Relaxed surfaces of Nb3S4 (P63/m)

Miller indices refer to the conventional cell with roughly a = 9.7 Å, c = 3.4 Å. A slab's termination, or an adsorbate's site, needn't be the most stable one. Unless it was free, the lattice is the bulk crystal's, which may come from another functional.

A (10-10) slab with O added as an adsorbate (Nb12OS16), relaxed in RPBE with the first 18 atoms held:
29
Lattice="6.8112 0 0 0 9.7309 0 0 0 21.72" pbc="T T F"
S 2.554 1.99 6.182
S 5.96 1.99 6.182
S 0.851 4.924 6.37
S 4.257 4.924 6.37
S 0.851 8.518 6.564
S 4.257 8.518 6.564
Nb 2.554 6.744 6.924
Nb 5.96 6.744 6.924
Nb 0.851 1.237 7.811
Nb 4.257 1.237 7.811
Nb 2.554 3.672 7.981
Nb 5.96 3.672 7.981
Nb 0.851 7.781 8.985
Nb 4.257 7.781 8.985
S 2.554 5.997 9.202
S 5.96 5.997 9.202
S 2.554 0 9.316
S 5.96 0 9.316
S 0.851 2.908 9.641
S 4.257 2.904 9.641
Nb 0.852 0.744 11.089
Nb 4.257 0.705 11.122
S 4.256 7.932 11.573
S 0.853 8.048 11.938
S 2.556 1.754 12.645
S 5.958 1.751 12.646
Nb 5.72 9.148 13.093
Nb 2.794 9.151 13.095
O 4.259 8.986 14.404
